Relaxed structures: amorphous SiO2/HfO2 with an oxide layer of 50% Th and 50% Ti

Each slab has the added oxide between SiO2 below and HfO2 above. Learned potentials melted, quenched and relaxed it. DFT then relaxed only its middle, for up to 12 steps.

A slab (Hf24O112Si24Th4Ti4), relaxed in r2SCAN:
168
Lattice="10.5 0 0 0 10.5 0 0 0 29" pbc="T T F"
O 0.204 5.249 5.122
O 2.096 7.242 5.256
O 9.776 2.42 5.377
O 7.091 1.838 5.523
O 10 7.893 5.478
O 7.37 8.236 5.461
O 4.869 7.239 5.591
O 8.949 10.359 5.586
Si 0.604 6.722 5.743
Si 8.625 1.405 6.009
Si 10.411 3.842 5.959
O 4.255 3.054 6.127
Si 3.409 7.758 6.1
Si 8.78 8.806 6.059
O 3.461 9.398 6.125
Si 6.324 7.329 6.313
Si 5.748 2.313 6.41
O 1.421 3.504 6.542
O 7.015 5.874 6.502
O 5.224 0.851 6.931
O 9.135 4.276 6.872
Si 2.862 2.906 7.049
O 2.651 1.291 7.118
Si 3.783 0.12 7.156
O 6.499 3.457 7.282
Si 7.624 4.631 7.326
O 0.657 6.54 7.36
O 3.221 7.095 7.578
O 8.755 1.414 7.652
O 8.639 8.682 7.708
O 6.136 8.044 7.777
Si 1.826 6.92 8.402
O 3.176 3.6 8.507
O 3.758 9.966 8.617
Si 7.291 8.768 8.667
O 0.452 2.965 8.918
O 7.843 4.937 8.89
O 7.026 10.352 8.915
Si 9.621 1.91 9.006
O 1.683 5.533 9.331
Si 1.764 3.906 9.355
O 1.956 8.173 9.471
O 10.014 0.528 9.734
Si 3.043 9.377 9.941
O 8.651 2.745 10.042
O 7.394 7.833 10.018
Si 7.885 4.155 10.262
O 4.282 1.702 10.49
O 2.079 0.042 10.577
O 6.425 3.776 10.808
O 2.11 3.426 10.883
O 4.297 9.168 10.936
Th 5.973 0.262 10.962
O 8.44 5.354 11.204
Si 8.054 6.953 11.22
Ti 0.425 10.48 11.246
O 9.498 7.625 11.385
Si 3.367 2.551 11.455
O 4.233 3.811 12.176
O 7.901 0.02 12.269
Si 5.87 3.479 12.303
O 10.334 1.169 12.473
O 6.998 7.082 12.468
O 0.637 9.138 12.484
O 5.982 1.931 12.599
O 1.216 6.578 12.586
Si 0.034 7.657 12.633
O 2.747 1.781 12.755
Si 8.888 0.862 13.205
O 6.483 4.584 13.324
Th 2.494 5.108 13.495
Si 6.301 6.179 13.625
O 8.491 2.335 13.766
O 4.684 6.434 13.791
O 0.725 3.917 13.938
O 9.6 7.471 13.96
Si 3.157 1.394 14.256
O 4.353 0.338 14.367
O 9.252 10.409 14.573
Ti 9.692 3.405 14.687
O 3.584 2.833 14.998
O 1.887 0.727 15.056
O 6.784 6.645 15.123
Hf 8.845 8.459 15.43
O 8.892 4.77 15.496
O 2.755 5.946 15.468
Ti 0.239 0.437 15.758
O 10.216 2.114 15.913
Hf 4.571 6.646 15.896
O 6.975 9.289 15.982
O 5.282 4.634 16.073
O 4.072 8.62 16.124
Hf 5.226 10.308 16.057
Si 4.666 3.14 16.237
O 0.145 9.007 16.166
O 5.677 1.865 16.28
Th 7.558 5.209 17.158
O 8.658 7.46 17.299
Th 2.132 8.697 17.51
O 3.483 0.301 17.596
O 3.69 3.219 17.584
O 0.818 0.367 17.715
O 8.735 3.201 17.768
O 3.416 6.635 17.789
O 5.971 7.104 17.751
O 8.557 0.042 17.855
O 0.872 6.763 17.925
O 1.121 3.673 18.04
O 6.016 10.468 18.043
O 6.276 3.5 18.145
Hf 7.285 8.8 18.185
Hf 7.384 1.763 18.315
Hf 2.173 1.858 18.258
Ti 2.002 5.318 18.416
O 8.87 5.369 19.171
Hf 9.943 0.021 19.381
Hf 9.927 3.537 19.351
Hf 4.725 6.944 19.403
Hf 9.946 7.07 19.363
O 3.541 8.755 19.353
Hf 4.575 0.001 19.464
Hf 4.806 3.546 19.472
O 3.387 5.086 19.629
O 8.736 8.72 19.617
O 3.479 1.779 19.745
O 0.765 8.848 19.686
O 0.798 1.771 19.827
O 8.771 1.758 19.786
O 6.023 1.718 19.9
O 0.792 5.319 19.918
O 5.913 5.315 19.914
O 6.025 8.694 19.873
O 4.867 0.018 21.535
O 10.118 0.019 21.534
O 4.867 3.518 21.536
O 10.118 3.517 21.531
O 4.867 7.017 21.532
O 10.117 7.023 21.533
O 2.146 0.022 21.728
O 7.396 0.015 21.733
O 2.146 3.521 21.73
O 7.394 3.514 21.73
O 2.145 7.023 21.725
O 7.395 7.019 21.731
Hf 1.032 1.771 22.016
Hf 6.28 1.765 22.019
Hf 1.031 5.272 22.013
Hf 6.281 5.266 22.018
Hf 1.028 8.772 22.014
Hf 6.281 8.768 22.019
Hf 3.615 0.019 23.119
Hf 8.868 0.017 23.121
Hf 3.617 3.52 23.121
Hf 8.868 3.516 23.117
Hf 3.615 7.02 23.116
Hf 8.868 7.02 23.119
O 2.47 1.771 23.545
O 4.912 1.768 23.493
O 7.721 1.768 23.547
O 10.163 1.771 23.489
O 2.471 5.272 23.54
O 4.914 5.271 23.492
O 7.723 5.266 23.541
O 10.164 5.272 23.486
O 2.465 8.771 23.544
O 4.906 8.768 23.487
O 10.159 8.772 23.489
O 7.716 8.768 23.552

A slab (Hf24O112Si24Th4Ti4), relaxed in r2SCAN:
168
Lattice="10.5 0 0 0 10.5 0 0 0 29" pbc="T T F"
O 7.592 0.254 5.108
O 5.003 0.852 5.098
O 8.409 8.034 5.113
O 10.147 10.115 5.334
O 2.281 0.068 5.384
O 4.732 4.597 5.548
O 7.334 5.437 5.485
Si 8.635 9.6 5.635
O 6.743 2.852 5.653
Si 6.46 1.243 5.768
O 2.041 4.934 5.821
Si 3.574 0.929 5.896
O 3.147 2.494 5.851
O 9.927 5.965 5.918
Si 8.407 6.592 5.943
Si 6.264 4.363 6.103
Si 3.355 4.049 6.236
Si 0.918 10.482 6.282
Si 0.693 5.272 6.689
O 0.814 1.424 7.005
O 8.428 9.501 7.245
O 3.861 0.274 7.372
O 6.341 0.931 7.36
O 0.218 3.897 7.354
O 7.872 6.981 7.436
O 0.94 9.397 7.486
O 5.873 8.886 7.551
O 6.105 4.55 7.735
O 3.555 4.084 7.862
O 1.153 6.205 7.917
Si 7.405 8.448 7.94
Si 5.293 10.36 8.013
Si 0.314 2.493 8.095
O 9.287 2.164 8.488
Si 4.897 4.13 8.775
Si 0.392 9.273 9.006
O 9.415 5.369 9.124
Si 0.205 6.362 9.217
O 10.16 7.865 9.211
O 5.322 2.66 9.329
O 1.142 2.835 9.446
O 9.753 10.309 9.454
O 7.384 8.342 9.569
O 5.174 10.382 9.636
Si 9.176 1.23 9.85
O 4.836 5.151 9.995
O 1.633 9.443 10.004
O 7.614 1.218 10.193
O 7.417 3.783 10.343
Si 6.539 2.431 10.385
Si 8.61 4.86 10.442
O 1.04 6.131 10.559
Si 0.525 3.156 10.934
Si 7.194 7.58 10.98
O 10.173 1.741 11.114
O 7.968 6.168 11.081
O 2.866 0.96 11.215
Ti 4.587 0.372 11.307
O 9.799 4.175 11.289
O 5.621 7.263 11.359
Si 2.076 10.022 11.438
Si 4.836 5.808 11.479
O 5.739 1.942 11.715
O 1.766 3.863 11.712
Si 1.81 5.512 11.831
O 3.285 6.149 11.779
O 3.335 9.149 11.952
O 7.819 8.464 12.167
O 0.903 10.16 12.514
O 5.407 4.964 12.698
O 5.272 10.284 12.881
O 8.665 0.742 13.107
O 1.163 5.987 13.23
Ti 10.37 0.837 13.483
Si 7.931 8.075 13.751
Th 6.748 1.244 13.96
O 0.362 2.528 14.012
Th 4.237 8.546 14.043
O 7.337 6.637 14.155
O 9.441 8.35 14.237
O 6.931 3.297 14.532
O 6.887 9.111 14.468
O 3.686 6.319 14.642
O 2.091 8.436 14.628
Th 5.861 5.128 14.919
Ti 1.85 6.092 14.9
O 0.011 0.114 15.184
Ti 0.417 8.656 15.28
O 2.421 1.767 15.444
Si 1.195 2.836 15.391
O 1.742 4.359 15.407
O 4.973 0.137 15.557
O 0.423 6.877 15.91
O 7.647 0.592 16.068
O 4.646 3.499 16.17
O 5.235 7.862 16.179
Hf 4.066 1.677 16.546
Hf 6.488 9.476 16.471
O 0.182 2.701 16.71
O 0.186 9.015 17.161
Th 9.549 0.561 17.27
O 8.144 8.834 17.633
O 5.796 5.581 17.682
O 8.519 5.657 17.806
O 3.048 8.885 17.767
O 2.943 2.535 17.941
O 8.401 2.454 17.939
O 3.276 5.777 17.958
Hf 9.878 7.297 17.992
O 0.509 5.6 18.055
Hf 4.483 7.494 18.109
O 5.503 2.045 18.194
Hf 9.745 4.003 18.19
Hf 4.513 4.049 18.283
O 5.662 9.5 18.312
O 0.735 0.502 18.962
Hf 7.124 5.687 19.338
Hf 1.989 9.284 19.332
Hf 7.075 2.31 19.41
O 0.716 7.636 19.444
Hf 1.904 2.071 19.52
Hf 1.925 5.763 19.456
Hf 7.192 9.006 19.49
O 0.62 3.621 19.556
O 5.945 7.343 19.583
O 8.019 0.42 19.734
O 5.941 4.045 19.726
O 8.534 7.408 19.818
O 3.197 4.047 19.937
O 8.459 4.015 19.898
O 3.217 7.459 19.924
O 3.13 0.422 19.976
O 2.028 2.201 21.562
O 7.277 2.204 21.573
O 2.025 5.705 21.567
O 7.272 5.707 21.579
O 2.024 9.196 21.562
O 7.271 9.2 21.575
O 4.557 2.2 21.763
O 9.804 2.202 21.767
O 4.555 5.7 21.76
O 9.801 5.702 21.767
O 4.553 9.198 21.768
O 9.8 9.198 21.771
Hf 3.443 0.449 22.046
Hf 3.441 3.95 22.045
Hf 3.438 7.448 22.048
Hf 8.692 0.45 22.057
Hf 8.689 3.951 22.06
Hf 8.685 7.45 22.062
Hf 0.781 2.198 23.151
Hf 6.026 2.199 23.157
Hf 0.776 5.699 23.153
Hf 6.021 5.699 23.16
Hf 0.78 9.196 23.152
Hf 6.025 9.198 23.16
O 2.075 0.446 23.516
O 7.322 0.452 23.528
O 2.075 3.946 23.519
O 7.321 3.947 23.534
O 2.075 7.452 23.526
O 7.321 7.454 23.54
O 10.134 0.45 23.58
O 4.879 0.451 23.579
O 4.878 3.952 23.577
O 10.134 3.952 23.581
O 4.878 7.446 23.579
O 10.132 7.447 23.584

A slab (Hf24O112Si24Th4Ti4), relaxed in r2SCAN:
168
Lattice="10.5 0 0 0 10.5 0 0 0 29" pbc="T T F"
O 1.678 7.81 5.016
O 2.26 10.498 5.248
O 1.025 2.388 5.458
O 1.518 5.007 5.513
O 9.948 6.637 5.481
O 4.038 8.484 5.668
O 7.526 5.428 5.787
Si 1.042 6.544 5.797
Si 2.509 8.99 5.774
Si 2.102 1.363 6.124
O 3.497 2.172 6.114
O 5.216 6.1 6.148
O 5.747 3.474 6.188
Si 0.705 3.779 6.233
O 9.637 4.157 6.207
O 5.687 0.768 6.274
Si 9.001 5.64 6.335
Si 6.244 4.941 6.634
Si 4.978 2.168 6.728
Si 4.938 7.596 6.676
O 6.199 8.6 6.948
O 2.074 9.091 7.326
O 1.365 6.654 7.396
Si 6.011 10.142 7.415
O 1.629 1.094 7.672
O 0.963 3.523 7.835
O 8.922 6.267 7.827
O 4.189 7.248 8.044
O 7.383 0.137 8.083
O 9.574 1.588 8.132
O 6.573 4.87 8.241
Si 1.471 7.997 8.322
O 4.911 2.234 8.371
O 4.709 10.22 8.441
Si 0.591 2.062 8.475
O 10.448 8.305 8.749
O 7.464 2.559 8.752
Si 8.236 1.189 8.951
Si 4.038 8.66 9.096
Si 9.442 7.012 9.21
Si 7.131 3.948 9.411
O 2.484 8.212 9.543
O 0.764 1.885 10.042
Si 4.713 2.489 9.963
O 8.306 7.764 10.086
O 10.449 6.2 10.224
O 8.639 0.629 10.389
O 8.191 4.598 10.376
O 3.456 3.355 10.493
O 5.935 3.487 10.47
O 4.593 8.964 10.591
O 4.788 1.121 10.801
Th 0.176 10.482 10.939
O 2.375 10.415 11.058
O 2.178 5.405 11.349
Si 3.962 10.311 11.305
O 6.244 6.582 11.37
Si 7.542 7.519 11.546
Si 0.589 5.681 11.63
Si 3.196 4.245 11.831
O 10.449 4.229 12.144
O 7.277 8.962 12.287
Th 7.104 4.767 12.368
O 8.46 6.526 12.463
O 0.296 1.523 12.679
O 4.533 4.707 12.659
O 2.328 3.333 12.921
O 0.582 6.698 12.898
O 4.155 10.204 12.899
Si 0.709 3.057 12.989
O 9.552 9.799 13.106
Si 7.976 9.639 13.601
O 1.751 9.117 13.886
O 7.364 0.575 14.113
O 3.151 6.631 14.094
Si 3.12 10.05 14.119
Ti 0.452 0.103 14.204
O 6.49 5.827 14.342
O 2.336 0.935 14.537
Ti 4.647 5.594 14.487
Ti 1.481 6.974 14.487
O 0.375 3.161 14.574
O 7.509 3.174 14.566
O 7.784 8.649 14.87
Si 7.127 1.727 15.264
O 4.03 9.505 15.29
O 4.278 4.152 15.363
O 10.216 0.091 15.647
O 1.041 5.509 15.648
Hf 7.116 7.123 15.839
Th 2.526 2.909 15.875
Th 9.303 3.898 16.106
O 5.043 6.843 16.06
O 5.775 1.53 16.17
O 1.835 7.779 16.233
O 8.763 6.117 16.256
O 8.318 1.769 16.442
Hf 3.74 8.192 16.676
O 0.681 2.486 17.106
O 2.904 1.326 17.566
Hf 1.457 6.21 17.603
O 2.72 4.571 17.727
O 7.494 4.567 17.928
O 7.163 7.484 17.856
O 4.256 9.624 17.937
O 10.309 4.903 18.038
O 6.948 10.111 18.016
Hf 5.299 0.952 18.121
O 10.452 10.375 18.207
Hf 8.582 0.826 18.251
Ti 1.285 1.313 18.414
Hf 8.688 6.286 18.497
O 0.022 7.405 18.457
O 2.901 7.423 18.499
O 4.792 2.798 18.884
O 7.033 1.904 19.032
O 9.712 2.211 19.165
Hf 6.692 3.787 19.549
Hf 3.378 4.038 19.581
Hf 6.881 8.788 19.62
O 1.779 2.584 19.714
Hf 3.669 8.871 19.742
Hf 10.333 9.01 19.687
Hf 0.056 3.843 19.767
O 8.582 7.702 19.979
O 5.255 7.776 19.991
O 1.71 9.972 20.042
O 8.67 4.895 20.14
O 5.123 4.973 20.14
O 1.65 5.183 20.126
O 8.662 10.222 20.087
O 5.152 10.423 20.1
O 3.418 3.87 21.794
O 6.92 3.87 21.796
O 10.42 3.872 21.798
O 3.42 9.12 21.783
O 6.917 9.123 21.784
O 10.42 9.126 21.782
O 3.419 1.147 21.978
O 6.919 1.147 21.982
O 10.419 1.151 21.98
O 3.42 6.394 21.989
O 6.92 6.395 21.988
O 10.42 6.397 21.978
Hf 1.668 0.032 22.265
Hf 5.168 0.031 22.264
Hf 8.669 0.034 22.265
Hf 1.669 5.28 22.278
Hf 5.169 5.28 22.279
Hf 8.67 5.28 22.28
Hf 3.419 2.613 23.374
Hf 6.919 2.613 23.376
Hf 10.42 2.613 23.378
Hf 3.42 7.869 23.37
Hf 6.92 7.869 23.37
Hf 10.42 7.868 23.365
O 5.168 3.906 23.749
O 1.668 9.159 23.736
O 5.167 9.16 23.737
O 8.666 9.159 23.733
O 1.669 1.463 23.796
O 5.168 1.464 23.794
O 8.669 1.464 23.798
O 1.67 3.906 23.75
O 8.668 3.906 23.752
O 1.665 6.719 23.8
O 5.17 6.719 23.803
O 8.673 6.72 23.8

A slab (Hf24O112Si24Th4Ti4), relaxed in r2SCAN:
168
Lattice="10.5 0 0 0 10.5 0 0 0 30" pbc="T T F"
O 0.426 2.668 5.495
O 3.056 2.138 5.617
O 5.72 2.302 5.56
O 8.345 2.953 5.647
O 6.562 4.777 6.126
Si 6.883 3.196 6.255
Si 4.426 1.811 6.408
Si 9.728 3.36 6.355
O 4.343 6.039 6.45
Si 1.737 2.535 6.451
O 10.031 4.957 6.481
O 3.531 8.483 6.528
O 1.696 6.511 6.629
O 4.562 0.267 6.784
Si 3.181 6.99 7.03
O 1.871 3.975 7.219
Si 5.746 5.693 7.174
Si 0.891 5.282 7.321
O 1.403 1.349 7.527
O 6.633 6.939 7.662
Si 4.098 9.515 7.651
O 4.299 2.592 7.831
O 6.863 2.815 7.85
O 9.836 2.84 7.91
O 9.449 0.381 8.385
Si 0.095 1.511 8.482
O 5.412 4.876 8.536
O 5.341 8.984 8.54
Si 5.512 3.273 8.65
O 3.284 7.019 8.665
O 7.892 8.933 8.712
O 2.936 9.624 8.803
O 0.522 5.616 8.859
Si 6.588 8.017 8.867
Si 2.708 8.243 9.611
Si 8.649 10.036 9.582
O 1.114 8.036 9.704
O 0.619 1.71 9.985
O 5.497 2.806 10.148
O 6.52 7.377 10.338
Si 0.414 5.274 10.415
O 7.608 0.284 10.598
O 3.207 1.553 10.694
O 9.876 4.065 10.663
O 9.561 9.22 10.65
O 7.316 4.936 10.823
Si 0.108 8.07 10.951
O 1.928 5.088 11.054
O 4.682 5.751 11.136
O 10.053 6.53 11.12
Si 1.653 1.488 11.214
O 3.203 8.416 11.156
Si 4.529 2.236 11.296
Si 6.273 6.111 11.329
Si 8.47 4.011 11.486
O 1.497 10.438 11.608
O 7.949 2.516 11.672
Si 3.42 5.034 11.84
Si 7.184 1.124 11.937
O 5.555 1.243 12.062
O 3.935 3.497 12.119
Si 2.21 9.157 12.255
O 1.332 2.465 12.441
O 0.887 8.181 12.382
O 6.661 6.383 12.871
O 8.869 4.498 12.988
O 3.145 5.522 13.332
O 7.637 0.675 13.444
O 8.606 8.828 13.478
O 2.877 9.516 13.638
Th 8.94 6.716 13.819
O 6.247 3.624 14.037
Th 1.44 3.924 14.157
O 4.769 7.545 14.46
Si 8.223 10.039 14.464
Ti 7.942 3.644 14.615
O 0.527 5.934 14.711
Th 5.264 5.453 14.881
O 9.915 3.3 15.009
Ti 3.584 8.64 15.087
O 7.719 5.319 15.267
O 9.493 0.04 15.401
O 3.333 4.274 15.581
O 7.315 9.403 15.726
O 9.503 7.537 15.865
O 7.737 2.405 16.037
O 2.371 7.666 16.017
O 1.703 2.439 16.076
O 4.557 9.723 16.187
O 4.358 1.994 16.412
Ti 0.743 6.929 16.362
Si 3.141 3.025 16.636
Th 9.991 2.141 16.886
Hf 9.11 9.151 17.003
O 5.832 7.221 17.1
Ti 5.852 9.137 17.224
Hf 6.12 2.236 17.279
O 5.835 4.287 17.291
O 0.737 5.674 17.607
O 0.367 8.521 17.81
O 6.461 0.271 17.956
O 9.203 0.371 18.017
O 3.061 3.548 18.139
Hf 6.056 5.852 18.514
O 7.819 8.637 18.515
O 7.719 2.455 18.676
O 0.343 3.237 18.739
O 4.512 9.093 18.802
O 5.098 2.068 19.152
O 7.945 5.643 19.21
O 4.219 5.773 19.305
O 0.908 0.356 19.375
Hf 7.995 0.458 19.604
Hf 0.794 5.487 19.585
O 2.072 7.172 19.804
Hf 0.804 8.87 19.802
Hf 4.325 0.387 19.914
Hf 4.015 3.661 19.875
O 10.059 7.084 20.035
Hf 8.032 3.718 20.136
O 6.089 7.272 20.193
Hf 8.12 7.594 20.205
Hf 4.035 7.669 20.158
Hf 0.815 2.073 20.274
O 2.907 1.85 20.392
O 9.222 1.806 20.527
O 6.066 4.266 20.508
O 9.307 9.521 20.524
O 2.275 4.48 20.618
O 2.776 9.532 20.603
O 6.157 10.351 20.624
O 9.767 4.549 20.682
O 0.816 3.195 22.218
O 4.318 3.195 22.215
O 7.826 3.193 22.219
O 0.816 8.446 22.208
O 4.317 8.447 22.209
O 7.821 8.442 22.21
O 0.816 0.473 22.402
O 4.32 0.473 22.404
O 7.819 0.47 22.4
O 0.814 5.72 22.41
O 4.316 5.72 22.412
O 7.819 5.719 22.411
Hf 2.564 4.606 22.701
Hf 6.067 4.607 22.702
Hf 9.566 4.602 22.705
Hf 2.566 9.859 22.689
Hf 6.068 9.856 22.692
Hf 9.567 9.853 22.688
Hf 0.816 1.938 23.798
Hf 4.319 1.942 23.797
Hf 7.82 1.935 23.798
Hf 0.815 7.194 23.794
Hf 4.314 7.195 23.795
Hf 7.817 7.192 23.797
O 2.567 0.792 24.217
O 6.071 0.791 24.22
O 9.565 0.786 24.218
O 2.568 3.233 24.172
O 6.066 3.233 24.172
O 9.568 3.23 24.18
O 2.564 6.045 24.225
O 6.066 6.047 24.224
O 9.564 6.043 24.228
O 2.563 8.486 24.161
O 6.063 8.488 24.167
O 9.567 8.485 24.166

A slab (Hf24O112Si24Th4Ti4), relaxed in r2SCAN:
168
Lattice="10.5 0 0 0 10.5 0 0 0 29" pbc="T T F"
O 8.34 2.939 5.013
O 9.342 5.638 5.252
O 2.795 9.296 5.443
O 4.373 0.968 5.601
O 0.444 3.66 5.611
O 0.24 7.899 5.576
Si 9.357 4.074 5.699
O 2.63 5.498 5.717
O 7.881 7.636 5.973
O 5.598 9.187 6.023
O 5.832 3.13 6.141
Si 9.432 7.019 6.12
Si 4.148 9.952 6.148
O 2.979 3.093 6.218
Si 1.805 4.212 6.343
O 5.072 6.774 6.311
Si 1.552 8.604 6.316
Si 4.413 2.364 6.449
Si 7.42 2.819 6.421
Si 6.339 7.835 6.587
Si 3.541 6.37 6.766
O 8.438 3.956 7.097
O 2.469 7.542 7.18
O 0.802 9.751 7.179
O 7.462 1.465 7.354
O 9.897 6.681 7.66
O 3.784 10.035 7.741
O 1.189 4.68 7.8
O 4.423 2.023 8.038
O 3.766 5.393 8.04
O 6.7 7.83 8.165
Si 0.62 0.262 8.419
O 9.77 1.144 8.405
O 1.883 1.278 8.419
Si 3.447 0.871 8.602
Si 0.252 5.694 8.661
Si 8.202 1.289 8.809
O 7.803 2.728 9.519
O 5.457 4.086 9.506
O 9.851 4.778 9.639
Si 4.313 5.245 9.562
Si 6.588 7.027 9.575
O 0.863 6.743 9.723
O 7.649 0.09 9.782
O 7.452 5.632 9.807
O 0.835 9.955 9.798
O 5.056 6.67 9.912
Si 6.969 4.005 10.07
O 3.871 0.821 10.154
O 7.283 8.067 10.619
O 3.252 4.92 10.73
Si 7.154 9.66 11.046
Th 9.781 6.288 11.191
Si 1.162 10.06 11.38
O 5.616 9.959 11.509
Si 4.122 0.176 11.608
O 6.896 3.812 11.668
O 2.748 9.763 11.773
O 0.271 8.762 11.895
O 0.53 0.857 12.074
Si 2.723 4.861 12.278
O 8.226 9.695 12.277
O 1.17 5.394 12.367
O 8.762 2.14 12.662
O 2.717 3.31 12.797
O 8.963 4.789 12.835
O 4.184 1.199 12.874
Si 7.927 3.517 12.89
Si 9.524 8.933 12.941
O 3.622 5.8 13.283
O 9.274 7.387 13.276
Ti 10.159 1.552 13.688
Si 3.061 2.04 13.767
O 1.984 0.904 14.217
O 10.021 9.854 14.185
O 0.196 3.101 14.261
O 7.143 3.444 14.292
Th 0.047 5.415 14.464
O 1.6 7.287 14.548
Ti 3.186 6.512 14.952
O 3.507 2.687 15.218
O 8.57 1.359 15.272
O 2.058 4.931 15.488
O 3.72 8.082 15.649
Th 1.865 9.506 15.564
O 8.199 7.421 15.817
Ti 7.301 2.554 15.934
Si 3.067 3.87 16.244
Th 8.805 9.803 16.228
O 5.978 1.429 16.29
O 0.328 0.656 16.424
O 4.291 4.917 16.479
O 9.832 4.992 16.549
O 0.165 8.444 16.57
O 7.049 4.575 16.707
Ti 8.252 6.033 16.851
O 2.293 3.431 17.634
O 7.698 2.285 17.879
Hf 5.593 4.956 18.129
O 1.842 9.836 18.104
O 7.121 9.818 18.05
O 1.623 6.525 18.239
O 6.942 6.693 18.158
O 4.58 10.019 18.277
Hf 0.489 1.106 18.362
Hf 5.902 1.204 18.359
O 4.9 3.005 18.369
O 10.164 2.955 18.429
O 9.508 6.565 18.353
O 4.458 6.707 18.362
O 9.686 9.968 18.393
Hf 0.461 4.821 18.465
Hf 0.52 8.215 18.619
Hf 5.702 8.321 18.684
O 2.058 1.392 19.609
O 7.255 4.603 19.573
Hf 8.479 2.898 19.68
Hf 3.315 3.051 19.702
Hf 3.156 10.059 19.748
Hf 3.04 6.478 19.797
O 1.959 4.649 19.903
Hf 8.219 6.434 19.891
Hf 8.299 9.989 19.875
O 7.176 1.201 20.016
O 7.139 8.249 20.132
O 1.993 8.28 20.06
O 4.487 1.248 20.215
O 9.753 1.172 20.208
O 4.488 4.827 20.154
O 9.731 4.803 20.194
O 9.712 8.233 20.261
O 4.486 8.35 20.285
O 3.34 3.008 21.902
O 8.592 3.008 21.892
O 3.342 6.507 21.903
O 8.593 6.508 21.892
O 3.34 10.01 21.903
O 8.591 10.009 21.893
O 0.619 3.005 22.092
O 5.866 3.004 22.097
O 0.62 6.505 22.09
O 5.867 6.503 22.096
O 0.618 10.003 22.094
O 5.866 10.004 22.097
Hf 4.753 1.254 22.389
Hf 10.005 1.254 22.377
Hf 4.753 4.753 22.389
Hf 10.005 4.754 22.377
Hf 4.755 8.253 22.387
Hf 10.006 8.254 22.377
Hf 2.088 3.003 23.485
Hf 7.343 3.003 23.479
Hf 2.088 6.503 23.484
Hf 7.342 6.503 23.478
Hf 2.088 10.003 23.485
Hf 7.342 10.002 23.479
O 8.636 1.256 23.849
O 8.635 4.756 23.847
O 8.634 8.255 23.847
O 0.942 1.254 23.905
O 3.383 1.257 23.861
O 6.196 1.253 23.91
O 0.941 4.755 23.906
O 3.383 4.754 23.86
O 6.195 4.753 23.91
O 0.941 8.252 23.907
O 3.383 8.256 23.859
O 6.195 8.253 23.91
